Relaxed point defects in La3Sb5O12 (I-43m)

Each is one defect in a periodic cell, named by the atoms that it adds and removes. Nearby atoms may have rearranged, and its site needn't be the most stable one. Unless it was free, the lattice is the bulk crystal's, which may come from another functional.

Mg in place of one Sb atom (La12MgO48Sb19, charge +2, atomic moments summing to 0.8 μB), loosely relaxed in r2SCAN:
80
Lattice="0 0 -11.1922 0 11.1922 0 11.1922 0 0" pbc="T T T"
Sb 7.929 0.005 -11.189
Sb 0.026 2.954 -11.178
La 8.415 5.559 -11.172
Sb 0.023 8.046 -11.165
La 5.452 2.791 -11.086
La 2.792 5.527 -11.145
O 6.593 10.19 -10.159
O 10.19 6.746 -10.101
O 4.508 6.659 -9.976
O 6.65 4.495 -9.948
O 1.355 3.754 -9.821
O 3.656 9.752 -9.764
O 3.522 1.448 -9.74
O 9.735 3.645 -9.671
O 7.403 1.556 -9.638
O 1.559 7.447 -9.646
O 4.016 4.065 -9.272
O 7.133 7.112 -9.291
Sb 5.625 5.636 -8.719
Sb 2.831 8.481 -8.464
La 5.452 0.107 -8.401
Sb 2.796 2.769 -8.421
Sb 8.427 2.789 -8.405
La 0.092 5.53 -8.371
Sb 8.404 8.385 -8.41
Sb 0.025 0.016 -8.232
O 1.558 9.771 -7.551
O 9.731 1.521 -7.545
O 1.353 1.372 -7.429
O 1.901 4.007 -7.185
O 7.152 9.333 -7.153
O 4.014 1.919 -7.124
O 9.328 7.161 -7.127
O 10.246 10.221 -6.831
O 6.65 1.25 -6.698
O 1.261 6.679 -6.651
O 4.534 10.02 -6.693
O 10.035 4.541 -6.648
La 2.788 0.047 -5.663
La 0.095 2.82 -5.658
Sb 5.662 8.756 -5.679
La 8.415 0.023 -5.632
Sb 5.623 2.474 -5.555
Sb 8.778 5.615 -5.576
La 0.021 8.427 -5.592
Sb 2.503 5.693 -5.502
O 4.507 1.213 -4.534
O 1.264 4.543 -4.514
O 10.01 6.694 -4.497
O 6.677 9.985 -4.538
O 10.19 1.094 -4.446
O 1.158 10.11 -4.316
O 7.13 1.899 -4.078
O 4.051 9.307 -4.126
O 9.327 4.064 -4.031
O 1.931 7.18 -4.016
O 1.56 1.547 -3.74
O 9.678 9.703 -3.684
Sb 0.021 0.029 -3.149
Sb 8.404 2.779 -2.806
La 0.022 5.596 -2.767
Sb 2.956 8.434 -2.761
Sb 8.417 8.417 -2.775
La 5.492 11.132 -2.809
Sb 2.834 2.729 -2.71
Sb 5.662 5.514 -2.436
O 7.152 4.04 -1.858
O 4.052 7.068 -1.891
O 9.679 7.509 -1.489
O 7.421 9.665 -1.53
O 3.658 1.427 -1.44
O 1.561 3.642 -1.421
O 3.921 9.799 -1.394
O 4.534 4.501 -1.172
O 6.676 6.656 -1.208
O 1.157 6.87 -1.08
O 6.596 1.037 -1.006
O 10.248 4.358 -0.972
La 5.491 8.382 -0.06
Mg 3.294 11.183 -0.008

Mn in place of one Sb atom (La12MnO48Sb19, charge +4, atomic moments summing to 2 μB), loosely relaxed in r2SCAN:
80
Lattice="0 0 -11.1922 0 11.1922 0 11.1922 0 0" pbc="T T T"
Sb 11.19 3.129 -11.18
Sb 8.054 0.058 -11.13
O 4.29 1.099 -10.092
O 1.116 4.298 -10.08
O 10.101 6.811 -10.139
O 6.8 10.107 -10.131
O 6.635 4.601 -10.03
O 4.478 6.744 -9.866
O 7.469 1.538 -9.669
O 9.644 3.717 -9.664
O 1.529 7.456 -9.654
O 3.703 9.622 -9.648
O 7.145 7.163 -9.322
O 4.03 4.012 -9.224
Sb 5.716 5.727 -8.712
Sb 2.726 8.432 -8.462
Sb 8.376 2.808 -8.413
La 0.008 5.584 -8.41
La 5.538 11.152 -8.405
Sb 8.399 8.409 -8.319
Sb 11.094 0.091 -8.078
Mn 3.134 3.122 -8.061
O 9.643 1.537 -7.492
O 1.546 9.594 -7.449
O 4.008 1.925 -7.186
O 1.964 4.01 -7.173
O 9.267 7.135 -7.031
O 7.1 9.238 -7.023
O 1.1 1.102 -6.919
O 10.122 10.125 -6.8
O 1.344 6.745 -6.726
O 4.49 9.768 -6.706
O 6.65 1.107 -6.625
O 10.003 4.64 -6.572
La 2.785 11.161 -5.654
La 0.004 2.793 -5.613
Sb 8.566 5.578 -5.597
La 11.134 8.403 -5.576
Sb 5.581 8.494 -5.617
Sb 5.718 2.391 -5.473
Sb 2.489 5.723 -5.48
La 8.394 11.073 -5.529
O 1.164 4.604 -4.568
O 4.574 1.102 -4.547
O 10.101 1.054 -4.389
O 1.068 10.103 -4.4
O 9.286 6.952 -4.209
O 6.972 9.243 -4.236
O 9.258 4.129 -4.074
O 1.882 7.163 -4.057
O 4.185 9.238 -4.095
O 7.167 1.813 -4.029
O 1.526 1.544 -3.738
O 9.622 9.59 -3.713
Sb 0.056 0.047 -3.15
Sb 2.796 2.817 -2.834
Sb 8.414 2.837 -2.782
La 11.133 5.602 -2.791
Sb 2.881 8.411 -2.801
Sb 8.363 8.35 -2.84
La 5.667 11.079 -2.798
Sb 5.595 5.575 -2.638
O 7.117 4.128 -1.946
O 6.988 6.947 -1.914
O 4.171 7.137 -1.934
O 1.537 3.735 -1.575
O 9.628 7.483 -1.57
O 7.48 9.582 -1.588
O 3.695 1.538 -1.55
O 4.62 4.638 -1.2
O 6.817 1.06 -1.089
O 10.113 4.385 -1.074
O 1.061 6.817 -1.092
O 4.407 10.124 -1.063
Sb 3.12 0.078 -0.084
La 8.397 5.617 -0.082
Sb 11.143 8.058 -0.052
La 5.637 8.398 -0.078
La 5.566 2.796 -0.013
La 2.785 5.575 -0.007

Mn in place of one Sb atom (La12MnO48Sb19, charge +2, atomic moments summing to 3.6 μB), loosely relaxed in r2SCAN:
80
Lattice="0 0 -11.1922 0 11.1922 0 11.1922 0 0" pbc="T T T"
Sb 3.101 11.19 -11.19
Sb 8.051 0.062 -11.133
Sb 0.061 8.045 -11.135
O 4.282 1.101 -10.089
O 1.105 4.282 -10.095
O 10.116 6.801 -10.131
O 6.808 10.115 -10.129
O 6.655 4.536 -9.982
O 4.54 6.651 -9.983
O 7.479 1.53 -9.666
O 9.654 3.691 -9.674
O 1.53 7.474 -9.665
O 3.696 9.646 -9.673
O 4.013 4.01 -9.255
O 7.147 7.144 -9.333
Sb 5.727 5.724 -8.726
La 5.56 -0.001 -8.412
Sb 8.398 2.805 -8.391
La 0.002 5.556 -8.417
Sb 2.807 8.388 -8.391
Sb 8.425 8.417 -8.387
Mn 3.133 3.133 -8.062
Sb -0.001 11.188 -8.096
O 9.651 1.518 -7.506
O 1.524 9.644 -7.503
O 4.011 1.942 -7.18
O 1.937 4.012 -7.186
O 9.292 7.117 -7.132
O 7.122 9.279 -7.132
O 1.105 1.101 -6.922
O 10.1 10.096 -6.863
O 6.653 1.213 -6.656
O 9.967 4.53 -6.665
O 1.217 6.652 -6.659
O 4.535 9.967 -6.662
La 0.002 2.777 -5.641
Sb 8.684 5.583 -5.609
La 11.153 8.396 -5.605
Sb 5.586 8.681 -5.608
La 8.396 11.145 -5.607
La 2.779 11.189 -5.642
Sb 5.723 2.469 -5.469
Sb 2.475 5.721 -5.474
O 4.537 1.21 -4.543
O 1.216 4.536 -4.546
O 10.118 1.062 -4.395
O 9.78 6.754 -4.439
O 6.759 9.773 -4.437
O 1.069 10.114 -4.392
O 7.145 1.864 -4.051
O 9.29 4.06 -4.078
O 1.875 7.141 -4.052
O 4.066 9.285 -4.074
O 1.531 1.528 -3.721
O 9.63 9.625 -3.726
Sb 0.062 0.058 -3.15
Sb 2.808 2.8 -2.802
Sb 8.424 2.805 -2.776
La 11.151 5.582 -2.8
Sb 2.811 8.418 -2.775
Sb 8.427 8.425 -2.767
La 5.586 11.146 -2.8
Sb 5.587 5.584 -2.513
O 7.121 4.06 -1.913
O 4.065 7.118 -1.911
O 9.629 7.466 -1.566
O 7.47 9.628 -1.566
O 3.696 1.518 -1.544
O 1.525 3.69 -1.548
O 6.757 6.755 -1.416
O 4.535 4.532 -1.225
O 6.808 1.065 -1.081
O 10.099 4.327 -1.099
O 1.064 6.802 -1.081
O 4.328 10.095 -1.096
La 5.559 2.779 -0.001
Sb 0.002 3.101 -0.002
La 2.781 5.558 -0.004
La 8.397 5.582 -0.048
La 5.588 8.393 -0.046

Mn in place of one Sb atom (La12MnO48Sb19, atomic moments summing to 3.7 μB), loosely relaxed in r2SCAN:
80
Lattice="0 0 -11.1922 0 11.1922 0 11.1922 0 0" pbc="T T T"
Sb 11.184 3.129 -11.16
La 5.591 2.815 -11.144
O 1.068 4.385 -10.102
O 10.114 6.843 -10.116
O 6.755 10.139 -10.141
O 4.293 1.232 -9.958
O 4.504 6.702 -9.974
O 6.674 4.537 -9.94
O 3.692 9.804 -9.805
O 1.534 7.556 -9.718
O 7.498 1.548 -9.647
O 9.651 3.724 -9.639
O 4.055 4.111 -9.27
O 7.125 7.141 -9.309
Sb 5.585 5.633 -8.726
Sb 2.807 8.5 -8.501
La 5.592 0.05 -8.377
Sb 2.803 2.803 -8.39
Sb 8.381 2.828 -8.365
La 0.007 5.612 -8.385
Sb 8.391 8.409 -8.411
Sb 11.184 0.031 -8.06
O 1.535 9.716 -7.556
O 9.65 1.554 -7.471
O 4.054 1.927 -7.08
O 1.882 4.08 -7.114
O 9.285 7.135 -7.135
O 7.125 9.309 -7.144
O 1.066 1.091 -6.805
O 10.114 10.114 -6.843
O 6.673 1.256 -6.656
O 9.966 4.522 -6.667
O 1.283 6.703 -6.706
O 4.504 9.975 -6.704
La 2.792 0.002 -5.596
La 8.398 0.001 -5.598
Sb 5.586 2.47 -5.56
La 0.007 2.806 -5.578
Sb 2.484 5.593 -5.598
Sb 8.721 5.594 -5.595
La 0.008 8.384 -5.612
Sb 5.585 8.725 -5.635
O 4.504 1.221 -4.49
O 1.284 4.485 -4.489
O 9.969 6.664 -4.525
O 6.673 9.941 -4.54
O 1.069 10.099 -4.385
O 10.114 1.075 -4.346
O 9.286 4.053 -4.055
O 1.884 7.107 -4.085
O 4.055 9.267 -4.115
O 7.125 1.881 -4.05
O 9.649 9.637 -3.726
O 1.535 1.472 -3.634
Sb 11.185 11.158 -3.131
Sb 8.391 2.779 -2.782
La 0.008 5.577 -2.808
Sb 2.803 8.385 -2.808
Sb 8.38 8.364 -2.829
La 5.59 11.142 -2.817
Sb 2.808 2.688 -2.69
Sb 5.586 5.557 -2.47
O 7.126 4.047 -1.882
O 4.055 7.077 -1.929
O 9.649 7.47 -1.555
O 7.496 9.645 -1.551
O 1.536 3.636 -1.475
O 3.693 1.385 -1.386
O 6.673 6.653 -1.255
O 4.505 4.489 -1.22
O 4.291 9.956 -1.234
O 6.755 1.052 -1.055
O 10.114 4.346 -1.077
O 1.068 6.805 -1.094
La 5.592 8.375 -0.051
Sb 8.025 0 -0.001
La 2.793 5.595 -0.001
La 8.398 5.596 -0.002
Sb 11.184 8.059 -0.033
Mn 3.7 11.19 0

Mn in place of one Sb atom (La12MnO48Sb19, charge -2, atomic moments summing to 4 μB), loosely relaxed in r2SCAN:
80
Lattice="0 0 -11.1922 0 11.1922 0 11.1922 0 0" pbc="T T T"
Sb 8.051 0.01 -11.178
Sb 0.016 8.041 -11.179
La 8.338 5.603 -11.097
La 5.607 8.334 -11.099
O 4.413 0.961 -10.146
O 0.965 4.399 -10.145
O 10.12 6.823 -10.103
O 6.832 10.116 -10.1
O 3.777 3.773 -9.951
O 6.605 4.495 -9.831
O 4.5 6.601 -9.833
O 9.583 3.695 -9.667
O 3.698 9.581 -9.668
O 7.471 1.525 -9.635
O 1.532 7.458 -9.633
O 7.282 7.277 -9.487
Sb 5.502 5.499 -8.524
La 5.602 0.02 -8.382
Sb 8.352 2.795 -8.366
La 0.025 5.597 -8.386
Sb 2.8 8.347 -8.366
Sb 8.462 8.457 -8.439
Mn 3.377 3.375 -8.139
Sb 0.001 11.189 -8.07
O 9.667 1.536 -7.516
O 1.537 9.661 -7.518
O 4.161 1.831 -7.051
O 1.831 4.162 -7.053
O 9.295 7.14 -7.146
O 7.143 9.291 -7.148
O 1.107 1.105 -6.912
O 10.145 10.144 -6.786
O 6.745 1.23 -6.667
O 9.943 4.525 -6.684
O 1.239 6.745 -6.668
O 4.529 9.942 -6.681
La 2.818 0.036 -5.666
La 0.04 2.814 -5.664
La 8.412 0.011 -5.565
Sb 5.557 2.428 -5.631
Sb 2.437 5.555 -5.632
Sb 8.708 5.61 -5.612
La 0.013 8.41 -5.567
Sb 5.614 8.708 -5.61
O 4.531 1.195 -4.475
O 1.201 4.531 -4.477
O 9.93 6.692 -4.516
O 6.693 9.936 -4.519
O 10.147 1.105 -4.387
O 1.108 10.143 -4.387
O 9.269 4.072 -4.08
O 4.079 9.259 -4.075
O 7.17 1.821 -4.022
O 1.828 7.166 -4.023
O 1.544 1.539 -3.756
O 9.676 9.673 -3.674
Sb 0.054 0.051 -3.159
Sb 2.805 2.8 -2.811
Sb 8.402 2.796 -2.786
La 11.164 5.606 -2.781
Sb 2.801 8.395 -2.784
Sb 8.401 8.402 -2.781
La 5.614 11.163 -2.779
Sb 5.618 5.617 -2.521
O 7.12 4.076 -1.922
O 4.077 7.116 -1.913
O 3.67 1.483 -1.563
O 1.486 3.654 -1.562
O 9.668 7.516 -1.513
O 7.508 9.667 -1.515
O 4.489 4.485 -1.4
O 6.65 6.646 -1.203
O 6.834 1.078 -1.076
O 10.057 4.381 -1.078
O 1.077 6.818 -1.077
O 4.384 10.054 -1.077
La 5.499 2.816 -0.007
Sb 11.134 3.141 -0.004
La 2.817 5.493 -0.007
Sb 3.147 11.134 -0.002

Mn in place of one Sb atom (La12MnO48Sb19, charge -4, atomic moments summing to 4.1 μB), loosely relaxed in r2SCAN:
80
Lattice="0 0 -11.1922 0 11.1922 0 11.1922 0 0" pbc="T T T"
La 5.543 2.822 -11.187
La 8.407 5.621 -11.168
Sb 8.062 0.048 -11.148
Sb 0.019 8.037 -11.144
La 5.65 8.388 -11.142
O 1.029 4.45 -10.285
O 4.351 1.074 -10.117
O 10.135 6.807 -10.083
O 6.845 10.141 -10.083
O 6.702 4.503 -9.99
O 4.517 6.719 -9.942
O 7.451 1.533 -9.663
O 9.612 3.641 -9.744
O 3.697 9.639 -9.654
O 1.577 7.439 -9.646
O 4.104 4.088 -9.453
O 7.236 7.226 -9.426
Sb 5.443 5.449 -8.745
La 5.542 0.001 -8.372
Sb 8.388 2.79 -8.403
Sb 2.844 8.306 -8.36
Sb 8.443 8.413 -8.395
La 0.086 5.481 -8.33
Sb 11.172 11.12 -8.023
Mn 3.063 3.473 -7.719
O 9.609 1.447 -7.552
O 1.114 3.573 -7.619
O 1.537 9.555 -7.481
O 4.102 1.738 -7.108
O 9.269 7.115 -7.111
O 7.108 9.252 -7.137
O 10.111 10.052 -6.772
O 1.027 0.908 -6.743
O 6.699 1.199 -6.693
O 9.799 4.494 -6.7
O 4.511 9.901 -6.657
O 1.346 6.577 -6.642
Sb 5.441 2.446 -5.747
La 0.086 2.863 -5.712
Sb 2.94 5.445 -5.749
La 8.405 0.025 -5.572
Sb 8.658 5.612 -5.582
La 0.137 8.289 -5.588
Sb 5.585 8.688 -5.556
La 2.809 11.187 -5.602
O 1.345 4.553 -4.617
O 4.516 1.25 -4.476
O 9.928 6.672 -4.52
O 6.67 9.959 -4.51
O 10.137 1.11 -4.388
O 1.093 10.136 -4.354
O 9.267 4.082 -4.08
O 7.234 1.769 -3.969
O 4.037 9.306 -4.035
O 1.578 1.546 -3.755
O 1.578 7.393 -3.801
O 9.665 9.72 -3.637
Sb 0.02 0.049 -3.157
Sb 2.845 2.832 -2.887
La 0.139 5.606 -2.905
La 5.651 0.053 -2.808
Sb 8.442 2.797 -2.78
Sb 8.423 8.425 -2.769
Sb 2.744 8.499 -2.695
Sb 5.583 5.635 -2.506
O 7.106 4.055 -1.941
O 4.037 7.157 -1.892
O 3.696 1.538 -1.553
O 1.539 3.713 -1.639
O 9.661 7.558 -1.471
O 7.511 9.692 -1.504
O 4.512 4.537 -1.287
O 6.67 6.683 -1.237
O 6.843 1.112 -1.053
O 10.113 4.424 -1.144
O 1.093 6.843 -1.058
O 4.476 10.152 -1.041
Sb 11.173 3.173 -0.075
La 2.808 5.595 -0.005
Sb 3.161 11.179 -0.012

Mn in place of one Sb atom (La12MnO48Sb19, charge -3, atomic moments summing to 4.6 μB), loosely relaxed in r2SCAN:
80
Lattice="0 0 -11.1922 0 11.1922 0 11.1922 0 0" pbc="T T T"
Sb 8.042 0.037 -11.185
Sb 0.041 8.033 -11.184
La 5.486 2.845 -11.136
La 2.848 5.478 -11.133
La 8.31 5.606 -11.063
La 5.609 8.309 -11.059
O 4.453 0.916 -10.161
O 0.919 4.436 -10.162
O 3.609 3.603 -10.088
O 10.14 6.826 -10.112
O 6.839 10.137 -10.108
O 6.589 4.522 -9.779
O 4.524 6.587 -9.775
O 9.561 3.711 -9.653
O 3.709 9.561 -9.652
O 7.468 1.539 -9.624
O 7.394 7.391 -9.645
O 1.545 7.451 -9.621
Sb 8.498 8.493 -8.462
La 5.607 0.003 -8.383
Sb 8.331 2.817 -8.355
La 0.005 5.598 -8.389
Sb 2.82 8.324 -8.354
Sb 5.508 5.503 -8.349
Mn 3.404 3.396 -8.154
Sb 0.004 11.191 -8.061
O 9.66 1.545 -7.511
O 1.546 9.654 -7.511
O 9.304 7.156 -7.163
O 7.162 9.302 -7.164
O 4.141 1.777 -7.071
O 1.78 4.138 -7.074
O 1.098 1.094 -6.884
O 10.158 10.155 -6.765
O 6.739 1.23 -6.67
O 9.92 4.534 -6.684
O 1.237 6.735 -6.672
O 4.538 9.917 -6.681
La 2.824 0.018 -5.665
Sb 5.52 2.421 -5.667
La 0.019 2.819 -5.664
Sb 2.429 5.51 -5.676
La 8.41 0.025 -5.563
Sb 8.696 5.639 -5.623
La 0.031 8.405 -5.561
Sb 5.641 8.695 -5.618
O 4.522 1.191 -4.479
O 1.196 4.52 -4.483
O 9.944 6.697 -4.525
O 6.698 9.949 -4.527
O 10.144 1.108 -4.377
O 1.111 10.142 -4.377
O 9.264 4.074 -4.083
O 4.082 9.249 -4.077
O 7.172 1.825 -4.019
O 1.822 7.176 -4.01
O 1.54 1.535 -3.759
O 9.685 9.683 -3.682
Sb 0.053 0.051 -3.152
Sb 2.796 2.787 -2.8
Sb 8.393 2.808 -2.782
La 11.178 5.611 -2.777
Sb 2.809 8.39 -2.776
Sb 8.414 8.414 -2.776
La 5.617 11.172 -2.773
Sb 5.614 5.619 -2.531
O 7.116 4.09 -1.927
O 4.085 7.113 -1.913
O 3.656 1.451 -1.575
O 1.454 3.638 -1.576
O 9.699 7.537 -1.528
O 7.528 9.698 -1.532
O 4.495 4.491 -1.399
O 6.655 6.655 -1.224
O 6.816 1.099 -1.074
O 10.041 4.396 -1.082
O 1.099 6.803 -1.073
O 4.404 10.042 -1.074
Sb 11.123 3.158 -0.015
Sb 3.165 11.124 -0.009

Mn in place of one Sb atom (La12MnO48Sb19, charge -1, atomic moments summing to 4.7 μB), loosely relaxed in r2SCAN:
80
Lattice="0 0 -11.1922 0 11.1922 0 11.1922 0 0" pbc="T T T"
Sb 3.102 0.003 -11.183
Sb 8.051 0.025 -11.17
La 5.55 2.809 -11.175
Sb 0.002 3.098 -11.189
La 2.811 5.543 -11.174
Sb 0.028 8.048 -11.169
O 4.249 1.131 -10.059
O 1.135 4.232 -10.06
O 10.136 6.806 -10.109
O 6.809 10.133 -10.109
O 6.73 4.51 -9.982
O 4.511 6.728 -9.985
O 7.472 1.536 -9.657
O 9.667 3.677 -9.665
O 1.541 7.462 -9.656
O 3.682 9.664 -9.664
O 4.14 4.138 -9.448
O 7.145 7.144 -9.352
Sb 5.548 5.548 -8.786
La 5.551 0.016 -8.383
Sb 8.387 2.802 -8.391
La 0.021 5.546 -8.384
Sb 2.806 8.38 -8.391
Sb 8.392 8.387 -8.411
Sb 0.006 0.003 -8.098
Mn 3.05 3.05 -8.141
O 9.669 1.528 -7.519
O 1.531 9.664 -7.521
O 4.141 1.743 -7.056
O 1.741 4.139 -7.056
O 9.283 7.122 -7.128
O 7.126 9.272 -7.127
O 1.139 1.137 -6.967
O 10.137 10.133 -6.832
O 6.732 1.207 -6.685
O 9.922 4.51 -6.683
O 1.218 6.732 -6.687
O 4.514 9.917 -6.682
La 2.813 0.019 -5.653
La 0.023 2.809 -5.65
Sb 5.553 2.404 -5.643
Sb 2.411 5.548 -5.646
Sb 8.703 5.599 -5.596
La 11.19 8.402 -5.591
Sb 5.603 8.698 -5.594
La 8.407 11.185 -5.59
O 4.511 1.208 -4.465
O 1.216 4.509 -4.464
O 9.942 6.677 -4.517
O 6.678 9.944 -4.52
O 10.141 1.087 -4.392
O 1.092 10.136 -4.392
O 7.145 1.839 -4.052
O 9.281 4.065 -4.071
O 1.85 7.142 -4.055
O 4.071 9.274 -4.069
O 1.543 1.539 -3.732
O 9.674 9.669 -3.692
Sb 0.035 0.03 -3.149
Sb 2.809 2.804 -2.809
Sb 8.391 2.782 -2.806
La 11.188 5.601 -2.794
Sb 2.788 8.387 -2.806
Sb 8.403 8.4 -2.797
La 5.603 11.183 -2.791
Sb 5.6 5.596 -2.493
O 7.125 4.064 -1.921
O 4.067 7.119 -1.921
O 3.682 1.528 -1.527
O 1.531 3.672 -1.528
O 9.673 7.508 -1.524
O 7.502 9.669 -1.528
O 4.514 4.51 -1.269
O 6.677 6.674 -1.253
O 6.807 1.086 -1.06
O 10.132 4.36 -1.063
O 1.087 6.802 -1.059
O 4.354 10.127 -1.062
La 8.402 5.603 -0.008
La 5.605 8.399 -0.009

Mn in place of one Sb atom (La12MnO48Sb19, charge +1, atomic moments summing to 2.8 μB), loosely relaxed in r2SCAN:
80
Lattice="0 0 -11.1922 0 11.1922 0 11.1922 0 0" pbc="T T T"
La 5.572 2.773 -11.178
La 2.775 5.57 -11.18
O 4.28 1.095 -10.095
O 1.098 4.286 -10.101
O 10.11 6.801 -10.121
O 6.808 10.108 -10.12
O 6.656 4.524 -9.947
O 4.527 6.653 -9.948
O 7.469 1.527 -9.668
O 9.657 3.683 -9.68
O 1.53 7.463 -9.666
O 3.69 9.648 -9.68
O 4.003 4.001 -9.26
O 7.145 7.143 -9.299
Sb 5.732 5.729 -8.712
La 5.571 0.014 -8.419
Sb 8.39 2.79 -8.405
La 0.017 5.568 -8.422
Sb 2.795 8.381 -8.402
Sb 8.438 8.432 -8.395
Mn 3.131 3.134 -8.061
Sb 0.001 11.187 -8.113
O 9.655 1.51 -7.517
O 1.516 9.648 -7.513
O 4.004 1.939 -7.186
O 1.931 4.005 -7.191
O 9.303 7.128 -7.143
O 7.133 9.299 -7.145
O 1.101 1.095 -6.924
O 10.096 10.09 -6.888
O 6.655 1.247 -6.67
O 9.987 4.508 -6.684
O 1.254 6.655 -6.672
O 4.514 9.984 -6.686
La 2.776 0.012 -5.632
La 0.018 2.771 -5.63
Sb 8.745 5.582 -5.606
La 11.173 8.398 -5.624
Sb 5.588 8.746 -5.607
La 8.402 11.171 -5.628
Sb 5.727 2.481 -5.464
Sb 2.487 5.728 -5.465
O 4.525 1.241 -4.541
O 1.254 4.521 -4.541
O 9.966 6.668 -4.522
O 6.673 9.969 -4.526
O 10.113 1.073 -4.397
O 1.078 10.109 -4.394
O 9.302 4.047 -4.064
O 1.896 7.142 -4.051
O 4.053 9.3 -4.063
O 7.144 1.891 -4.05
O 1.53 1.527 -3.733
O 9.658 9.652 -3.72
Sb 11.185 11.183 -3.153
Sb 2.795 2.788 -2.811
Sb 8.436 2.794 -2.76
La 11.175 5.567 -2.795
Sb 2.801 8.432 -2.76
Sb 8.387 8.384 -2.811
La 5.573 11.17 -2.796
Sb 5.588 5.583 -2.448
O 7.132 4.047 -1.894
O 4.052 7.128 -1.895
O 3.688 1.512 -1.542
O 1.518 3.679 -1.544
O 9.656 7.475 -1.54
O 7.482 9.655 -1.539
O 4.511 4.508 -1.207
O 6.672 6.667 -1.225
O 6.809 1.076 -1.086
O 10.095 4.304 -1.103
O 1.075 6.8 -1.086
O 4.311 10.091 -1.101
Sb 0.004 3.087 -0.003
La 8.401 5.564 -0.024
Sb 11.185 8.043 -0.012
La 5.571 8.396 -0.024
Sb 3.088 11.189 -0.001
Sb 8.051 11.184 -0.012

Mn in place of one Sb atom (La12MnO48Sb19, charge +3, atomic moments summing to 2.8 μB), loosely relaxed in r2SCAN:
80
Lattice="0 0 -11.1922 0 11.1922 0 11.1922 0 0" pbc="T T T"
Sb 3.135 0.007 -11.181
Sb 0.019 3.141 -11.186
Sb 8.073 0.054 -11.143
Sb 0.055 8.063 -11.141
O 4.332 1.099 -10.092
O 1.105 4.345 -10.099
O 10.097 6.821 -10.14
O 6.834 10.095 -10.137
O 6.678 4.572 -10.045
O 4.582 6.669 -10.043
O 7.497 1.517 -9.68
O 9.659 3.715 -9.663
O 1.519 7.493 -9.678
O 3.719 9.647 -9.662
O 7.169 7.161 -9.361
O 4.034 4.026 -9.25
Sb 5.74 5.727 -8.77
Sb 8.397 2.797 -8.4
La 11.16 5.572 -8.406
Sb 2.798 8.389 -8.4
La 5.573 11.161 -8.409
Sb 8.418 8.409 -8.349
Sb 0.017 0.007 -8.056
Mn 3.17 3.17 -8.025
O 9.657 1.531 -7.484
O 1.538 9.646 -7.473
O 4.031 1.946 -7.165
O 1.934 4.022 -7.177
O 9.249 7.113 -7.06
O 7.12 9.24 -7.059
O 1.104 1.098 -6.855
O 10.107 10.108 -6.818
O 6.675 1.148 -6.623
O 9.932 4.596 -6.597
O 1.139 6.669 -6.617
O 4.609 9.934 -6.593
La 11.162 2.788 -5.624
Sb 8.533 5.576 -5.617
La 11.086 8.407 -5.553
Sb 5.583 8.526 -5.62
La 2.793 11.16 -5.627
Sb 5.737 2.422 -5.463
Sb 2.421 5.734 -5.462
La 8.407 11.089 -5.549
O 4.578 1.148 -4.524
O 1.138 4.579 -4.529
O 10.098 1.056 -4.371
O 1.06 10.096 -4.373
O 9.26 6.951 -4.24
O 6.953 9.256 -4.241
O 9.246 4.132 -4.081
O 4.137 9.24 -4.079
O 7.168 1.828 -4.034
O 1.833 7.163 -4.033
O 1.52 1.515 -3.699
O 9.59 9.587 -3.728
Sb 0.056 0.053 -3.13
Sb 2.799 2.791 -2.803
Sb 8.415 2.842 -2.785
La 11.088 5.639 -2.788
Sb 8.351 8.348 -2.844
Sb 2.847 8.409 -2.783
La 5.646 11.089 -2.79
Sb 5.582 5.577 -2.664
O 7.117 4.133 -1.957
O 4.136 7.114 -1.952
O 6.954 6.952 -1.927
O 9.591 7.467 -1.606
O 7.472 9.588 -1.605
O 3.718 1.529 -1.542
O 1.538 3.719 -1.548
O 4.608 4.6 -1.257
O 6.831 1.057 -1.101
O 10.109 4.374 -1.089
O 1.059 6.824 -1.101
O 4.375 10.103 -1.089
La 8.407 5.64 -0.104
La 5.646 8.404 -0.1
La 5.574 2.784 -0.03
La 2.794 5.573 -0.035

Mn in place of one Sb atom (La12MnO48Sb19, charge +5, atomic moments summing to 4.3 μB), loosely relaxed in r2SCAN:
80
Lattice="0 0 -11.1922 0 11.1922 0 11.1922 0 0" pbc="T T T"
Sb 8.054 0.043 -11.153
Sb 11.114 3.147 -11.107
O 4.329 1.072 -10.122
O 1.08 4.358 -10.113
O 6.592 4.638 -10.119
O 10.101 6.837 -10.138
O 6.804 10.101 -10.139
O 4.493 6.742 -9.922
O 7.463 1.534 -9.666
O 9.63 3.726 -9.651
O 3.708 9.631 -9.661
O 1.55 7.466 -9.642
O 4.022 4.017 -9.266
O 7.152 7.161 -9.338
Sb 5.719 5.735 -8.746
Sb 8.362 2.792 -8.402
La 0.014 5.618 -8.395
Sb 2.744 8.444 -8.439
La 5.553 11.144 -8.402
Sb 8.396 8.412 -8.326
Sb 11.114 0.083 -8.053
Mn 3.175 3.168 -8.025
O 9.63 1.542 -7.474
O 1.545 9.611 -7.453
O 4.018 1.922 -7.179
O 1.971 4.039 -7.156
O 9.273 7.14 -7.042
O 7.088 9.246 -7.027
O 1.079 1.08 -6.842
O 10.111 10.114 -6.805
O 1.334 6.726 -6.678
O 4.448 9.698 -6.742
O 6.589 1.069 -6.559
O 10.061 4.683 -6.512
La 0.013 2.798 -5.582
Sb 8.573 5.596 -5.595
La 11.141 8.395 -5.586
Sb 5.598 8.471 -5.628
La 2.795 11.157 -5.636
Sb 5.717 2.44 -5.458
Sb 2.538 5.721 -5.47
La 8.393 11.084 -5.538
O 4.493 1.259 -4.458
O 1.332 4.514 -4.468
O 10.099 1.055 -4.361
O 1.069 10.1 -4.387
O 9.307 6.975 -4.212
O 6.996 9.238 -4.235
O 9.273 4.147 -4.057
O 1.902 7.142 -4.052
O 4.204 9.257 -4.101
O 7.152 1.848 -4.035
O 1.543 1.549 -3.727
O 9.633 9.606 -3.698
Sb 11.163 11.146 -3.134
Sb 8.396 2.864 -2.783
La 11.145 5.608 -2.797
Sb 8.358 8.348 -2.844
Sb 2.911 8.389 -2.809
La 5.665 11.089 -2.811
Sb 2.735 2.748 -2.748
Sb 5.596 5.57 -2.709
O 7.09 4.163 -1.951
O 6.995 6.957 -1.942
O 4.2 7.104 -1.934
O 3.708 1.536 -1.561
O 1.544 3.741 -1.58
O 9.634 7.499 -1.585
O 7.492 9.599 -1.596
O 4.465 4.474 -1.461
O 6.807 1.056 -1.099
O 10.113 4.392 -1.079
O 1.07 6.815 -1.095
O 4.396 10.109 -1.089
La 8.394 5.658 -0.106
La 5.66 8.387 -0.1
La 5.557 2.795 -0.049
La 2.796 5.566 -0.03
Sb 11.163 8.065 -0.046
Sb 3.13 11.183 -0.012
